Relaxed structures: Fdd2 Sr3P4(110) on P4mm BaTiO3(100)

1 cell of Sr3P4(110) on 4 of BaTiO3(100), with [001] along [011]; the film is strained by +1.0% and −3.1% in the plane and +0.9% along its normal. The learned potential PET-MAD placed the film on the substrate, for up to three pairs of terminations. DFT then relaxed up to 6 Å on each side of the interface, with the rest of the substrate held and the rest of the film rigid, and the same atoms of each slab alone.

The interface (20 Ba, 60 O, 32 P, 24 Sr and 20 Ti atoms), relaxed in r2SCAN+rVV10:
156
Lattice="3.9762 4.0379 0 -7.9523 8.0758 0 0 0 56" pbc="T T F"
Ba 0.01 0.02 7.432
Ba -3.967 4.058 7.432
Ba 0.01 4.058 7.432
O -1.995 6.006 7.386
O 1.981 6.006 7.386
Ba -3.966 8.096 7.432
O -5.971 10.044 7.386
O -1.995 10.044 7.386
O -0.009 1.98 9.297
Ti -1.972 2.074 9.28
Ti 2.004 2.074 9.28
O -1.99 3.969 9.289
O 1.986 3.969 9.289
O -3.985 6.018 9.297
O -0.009 6.018 9.297
Ti -5.949 6.112 9.28
Ti -1.972 6.112 9.28
O -5.966 8.007 9.289
O -1.99 8.007 9.289
O -3.985 10.056 9.297
Ba 0.004 0.014 11.337
Ba -3.973 4.052 11.337
Ba 0.004 4.052 11.337
O -1.99 6.01 11.327
O 1.986 6.01 11.327
Ba -3.973 8.089 11.337
O -5.966 10.048 11.327
O -1.99 10.048 11.327
O 0 1.974 13.297
Ti -1.988 2.087 13.297
Ti 1.988 2.087 13.297
O -1.988 3.953 13.297
O 1.988 3.953 13.297
O -3.976 6.012 13.297
O 0 6.012 13.297
Ti -5.964 6.125 13.297
Ti -1.988 6.125 13.297
O -5.964 7.991 13.297
O -1.988 7.991 13.297
O -3.976 10.05 13.297
Ba 0 0.013 15.285
Ba -3.976 4.051 15.285
Ba 0 4.051 15.285
O -1.988 6.012 15.285
O 1.988 6.012 15.285
Ba -3.976 8.088 15.285
O -5.964 10.05 15.285
O -1.988 10.05 15.285
O 0 1.974 17.273
Ti -1.988 2.087 17.273
Ti 1.988 2.087 17.273
O -1.988 3.953 17.273
O 1.988 3.953 17.273
O -3.976 6.012 17.273
O 0 6.012 17.273
Ti -5.964 6.125 17.273
Ti -1.988 6.125 17.273
O -5.964 7.991 17.273
O -1.988 7.991 17.273
O -3.976 10.05 17.273
Ba 0 0.013 19.261
Ba -3.976 4.051 19.261
Ba 0 4.051 19.261
O -1.988 6.012 19.261
O 1.988 6.012 19.261
Ba -3.976 8.088 19.261
O -5.964 10.05 19.261
O -1.988 10.05 19.261
Ti -2.028 2.076 21.209
Ti 1.966 2.111 21.188
O 2.015 3.964 21.22
Ti -2.043 6.116 21.243
O -3.962 10.042 21.247
O 0.045 1.975 21.264
O -1.967 3.927 21.272
O -3.946 5.992 21.272
O 0.054 5.99 21.255
Ti -6.015 6.12 21.265
O -5.952 7.986 21.277
O -1.984 7.966 21.255
O 2.034 2.122 23.23
O -1.923 6.006 23.249
Ba -0.04 8.005 23.245
O -2.004 10.04 23.236
Ba -0.013 4.029 23.297
O 2.02 5.979 23.313
Ba -4.009 7.998 23.307
Ba -7.925 8.1 23.25
Ti 1.993 2.023 25.061
O -3.901 5.911 25.106
O -1.962 4.013 25.178
Ti -2.107 5.827 25.181
Ti 1.925 6.019 25.201
O -5.962 8.301 25.155
Ti -2.114 9.867 25.217
O 0.148 2.104 25.347
O 0.087 6.121 25.348
O -2.022 8.037 25.337
O -3.955 10.23 25.343
O 2.15 4.173 25.498
Sr 0.171 0.193 27.058
P -5.328 6.635 27.334
Sr -0.418 7.805 27.275
P -1.656 2.867 28.214
P -1.906 5.128 28.264
P -2.631 9.657 28.706
Sr 0.756 4.434 29.379
Sr -4.069 7.345 29.66
P -0.631 1.793 29.949
P 1.584 1.613 29.99
P -1.538 8.782 30.442
Sr -2.663 3.915 31.149
Sr -3.687 11.055 31.195
P -4.794 5.99 32.157
P -0.151 5.325 32.301
Sr -2.257 7.511 33.032
Sr 0.727 2.425 33.06
P 3.325 3.773 33.999
P -1.382 4.561 34
P -4.387 9.627 34.031
Sr 1.112 6.081 34.917
Sr -5.849 7.086 34.917
P -0.371 3.55 35.826
P -1.127 8.334 35.809
P -3.33 8.569 35.798
Sr 2.518 2.64 36.786
Sr -2.464 5.702 36.762
P 0.388 4.774 37.52
P -6.904 8.126 37.864
Sr -1.037 2.235 38.591
Sr -2.029 9.262 38.618
P -3.167 4.351 39.589
P -3.408 6.572 39.558
P -4.138 11.398 39.559
Sr -0.653 5.848 40.475
Sr -5.621 8.88 40.475
P 0.092 3.058 41.368
P -2.11 3.292 41.356
P -3.127 10.387 41.384
Sr 2.732 4.463 42.32
Sr -4.215 5.439 42.345
P -6.344 7.574 43.078
P -1.724 6.94 43.371
Sr -0.852 4.05 44.152
Sr -3.792 9.086 44.155
P -2.963 6.147 45.051
P 1.991 3.145 45.173
P 1.828 5.383 45.178
Sr -7.298 8.571 45.807
Sr -0.517 7.664 46.061
P -2.042 5.057 46.896
P -2.759 9.933 46.975
P -4.959 10.285 47.048
Sr 0.786 4.342 47.751
Sr -3.982 7.284 47.816
P -1.302 6.241 48.581

The strained slab of Fdd2 Sr3P4(110) alone (32 P and 24 Sr atoms), relaxed in r2SCAN+rVV10:
56
Lattice="3.9762 4.0379 0 -7.9523 8.0758 0 0 0 35.84" pbc="T T F"
P -5.439 6.434 7.03
Sr -0.485 7.744 7.762
Sr -7.277 8.547 7.841
P -1.478 2.706 8.551
P -1.832 4.914 8.594
P -2.671 9.714 8.685
Sr -4.05 7.195 9.571
Sr 0.817 4.364 9.794
P -0.557 1.705 10.424
P -6.282 9.623 10.402
P -1.614 8.801 10.54
Sr -2.672 3.899 11.43
Sr -3.619 10.941 11.453
P -4.747 5.968 12.256
P -0.155 5.328 12.546
Sr 0.726 2.422 13.286
Sr -2.258 7.508 13.259
P 3.323 3.77 14.226
P -1.383 4.558 14.227
P -4.388 9.624 14.257
Sr 1.11 6.077 15.144
Sr -5.85 7.083 15.143
P -1.129 8.331 16.036
P -3.331 8.566 16.024
P -0.372 3.547 16.052
Sr 2.517 2.637 17.013
Sr -2.465 5.698 16.988
P 0.387 4.771 17.747
P -6.905 8.122 18.09
Sr -1.039 2.232 18.817
Sr -2.03 9.259 18.845
P -3.169 4.348 19.816
P -3.409 6.569 19.784
P -4.14 11.395 19.785
Sr -0.654 5.844 20.701
Sr -5.622 8.877 20.702
P 0.091 3.055 21.594
P -2.111 3.289 21.583
P -3.129 10.384 21.61
Sr 2.731 4.46 22.546
Sr -4.216 5.436 22.571
P -6.346 7.571 23.305
P -1.725 6.937 23.598
Sr -0.853 4.047 24.378
Sr -3.793 9.083 24.382
P -2.965 6.144 25.278
P 1.99 3.142 25.399
P 1.826 5.38 25.405
Sr -7.299 8.568 26.033
Sr -0.518 7.661 26.287
P -2.044 5.053 27.122
P -2.761 9.93 27.202
P -4.961 10.282 27.274
Sr 0.784 4.339 27.977
Sr -3.983 7.281 28.042
P -1.303 6.238 28.807

The interface (20 Ba, 60 O, 32 P, 24 Sr and 20 Ti atoms), relaxed in r2SCAN+rVV10:
156
Lattice="3.9762 4.0379 0 -7.9523 8.0758 0 0 0 56" pbc="T T F"
O 0.096 1.929 7.159
O -1.941 3.887 7.181
O 2.035 3.887 7.181
O -3.88 5.967 7.159
O 0.096 5.967 7.159
O -5.917 7.925 7.181
O -1.941 7.925 7.181
O -3.88 10.005 7.159
Ti -2.064 2.096 7.291
Ti 1.912 2.096 7.291
Ti -6.04 6.134 7.291
Ti -2.064 6.134 7.291
Ba -0.019 4.047 9.091
Ba 3.957 4.047 9.091
Ba -3.995 8.085 9.091
Ba -0.019 8.085 9.091
O -1.966 6.004 9.171
O 2.011 6.004 9.171
O -5.942 10.042 9.171
O -1.966 10.042 9.171
O 0.048 1.962 11.159
Ti -2.057 2.101 11.176
Ti 1.919 2.101 11.176
O -1.969 3.935 11.161
O 2.007 3.935 11.161
O -3.928 6 11.159
O 0.048 6 11.159
Ti -6.033 6.139 11.176
Ti -2.057 6.139 11.176
O -5.945 7.973 11.161
O -1.969 7.973 11.161
O -3.928 10.038 11.159
Ba 0 0.013 13.144
Ba -3.976 4.051 13.144
Ba 0 4.051 13.144
O -1.988 6.012 13.144
O 1.988 6.012 13.144
Ba -3.976 8.088 13.144
O -5.964 10.05 13.144
O -1.988 10.05 13.144
O 0 1.974 15.132
Ti -1.988 2.087 15.132
Ti 1.988 2.087 15.132
O -1.988 3.953 15.132
O 1.988 3.953 15.132
O -3.976 6.012 15.132
O 0 6.012 15.132
Ti -5.964 6.125 15.132
Ti -1.988 6.125 15.132
O -5.964 7.991 15.132
O -1.988 7.991 15.132
O -3.976 10.05 15.132
Ba 0 0.013 17.12
Ba -3.976 4.051 17.12
Ba 0 4.051 17.12
O -1.988 6.012 17.12
O 1.988 6.012 17.12
Ba -3.976 8.088 17.12
O -5.964 10.05 17.12
O -1.988 10.05 17.12
O 0 1.974 19.109
Ti -1.988 2.087 19.109
Ti 1.988 2.087 19.109
O -1.988 3.953 19.109
O 1.988 3.953 19.109
O -3.976 6.012 19.109
O 0 6.012 19.109
Ti -5.964 6.125 19.109
Ti -1.988 6.125 19.109
O -5.964 7.991 19.109
O -1.988 7.991 19.109
O -3.976 10.05 19.109
Ba -0.002 0.031 21.07
Ba -3.959 4.028 21.084
Ba 0 4.07 21.084
O -1.997 6.014 21.067
O 1.971 6.029 21.103
Ba -3.965 8.066 21.077
O -5.959 10.039 21.058
O -1.985 10.03 21.117
Ti -5.938 6.061 23.038
O -0.034 2.021 23.052
Ti -1.947 2.11 23.13
Ti 2.02 2.116 23.097
O -1.991 3.977 23.116
O 1.998 4.002 23.106
O -4.018 5.985 23.134
O 0.003 6.028 23.146
O -5.932 7.933 23.079
O -2.009 8.022 23.133
O -3.959 10.044 23.102
Ti -1.954 6.095 23.177
Ba -7.872 8.1 24.909
O -6.02 9.982 24.886
O -2.029 6.008 24.989
Ba -4.037 8.069 24.984
Ba -3.992 4.056 25.058
Ba 0.069 4.059 25.075
O -1.956 2.05 25.159
O -1.993 10.001 25.35
P 2.787 2.965 27.425
Sr 2.062 5.967 27.694
Sr -2.499 9.728 27.762
P -0.574 4.803 28.516
P -0.891 7.031 28.53
P -7.903 8.052 28.893
Sr -3.162 5.3 29.843
Sr 1.658 2.272 29.891
P -4.067 8.099 30.306
P -1.837 7.97 30.391
P 3.047 4.919 30.713
Sr 0.216 5.764 31.467
Sr -2.792 10.81 31.539
P 2.301 3.694 32.439
P -2.305 4.357 32.626
Sr -0.205 2.177 33.346
Sr -3.19 7.263 33.373
P -1.08 5.127 34.314
P -5.787 5.915 34.313
P -6.028 8.137 34.344
Sr 0.402 7.646 35.231
Sr -4.566 10.678 35.23
P 0.867 1.12 36.111
P 2.641 5.392 36.123
P -2.091 6.138 36.139
Sr 0.002 3.987 37.075
Sr -4.98 7.048 37.1
P -2.85 4.914 37.834
P -3.511 9.639 38.177
Sr 3.543 4.464 38.932
Sr -1.425 7.454 38.904
P 0.945 3.116 39.871
P 0.705 5.338 39.903
P -2.3 10.404 39.872
Sr -1.81 3.841 40.788
Sr -4.794 8.884 40.789
P -0.353 6.396 41.67
P -2.555 6.63 41.681
P -3.311 11.415 41.697
Sr -1.218 9.263 42.633
Sr 1.752 4.249 42.658
P -4.07 10.19 43.392
P -0.738 2.748 43.685
Sr -1.611 5.638 44.465
Sr -6.623 8.678 44.469
P 0.501 3.541 45.365
P -4.453 6.543 45.486
P -0.314 8.343 45.492
Sr -3.117 9.193 46.12
Sr -1.946 2.024 46.374
P -0.42 4.632 47.209
P -7.656 7.831 47.289
P -5.455 7.479 47.361
Sr 1.52 2.404 48.129
Sr -3.248 5.346 48.064
P -1.161 3.447 48.894
